Relaxed crystal structures

AlHTe (I212121), relaxed in r2SCAN:
{"group": "I2_12_12_1", "cell": {"a": 7.317, "b": 4.542, "c": 8.983}, "sites": [["Al", "4c", 0, 0.25, 0.1228], ["H", "4a", 0.0811, 0, 0.25], ["Te", "4b", 0.25, 0.5559, 0]]}

AlHTe (Immm), relaxed in r2SCAN:
{"group": "Immm", "cell": {"a": 8.646, "b": 8, "c": 5.474}, "sites": [["Al", "4i", 0, 0, 0.2645], ["Te", "4e", 0.2422, 0, 0], ["H", "4h", 0, 0.1441, 0.5]]}

AlHTe (I-4), relaxed in r2SCAN:
{"group": "I-4", "cell": {"a": 9.618, "c": 6.618}, "sites": [["Al", "8g", 0.3831, 0.808, 0.9746], ["H", "8g", 0.4008, 0.9359, 0.1199], ["Te", "8g", 0.1008, 0.1958, 0.2874]]}

AlHTe (R-3), relaxed in r2SCAN:
{"group": "R-3", "cell": {"a": 11.466, "c": 11.639}, "sites": [["Al", "18f", 0.2332, 0.9472, 0.1142], ["H", "18f", 0.1411, 1.0074, 0.1488], ["Te", "18f", 0.2235, 0.9719, 0.6284]]}

SiHTe (R-3), relaxed in r2SCAN:
{"group": "R-3", "cell": {"a": 17.133, "c": 6.663}, "sites": [["Si", "18f", 0.3461, 0.2398, 0.1874], ["H", "18f", 0.4012, 0.2982, 0.0188], ["Te", "18f", 0.1979, 0.2369, 0.1814]]}

SiHTe (P64), relaxed in r2SCAN:
{"group": "P6_4", "cell": {"a": 10.102, "c": 6.591}, "sites": [["Si", "6c", 0.5856, 0.1318, 0], ["H", "6c", 0.6906, 0.1833, 0.823], ["Te", "6c", 0.4381, 0.2715, -0.0057]]}

SiTeS (I212121), relaxed in B3LYP:
{"group": "I2_12_12_1", "cell": {"a": 6.568, "b": 5.859, "c": 9.653}, "sites": [["Si", "4c", 0, 0.25, 0.1343], ["S", "4a", 0.1769, 0, 0.25], ["Te", "4b", 0.25, 0.493, 0]]}
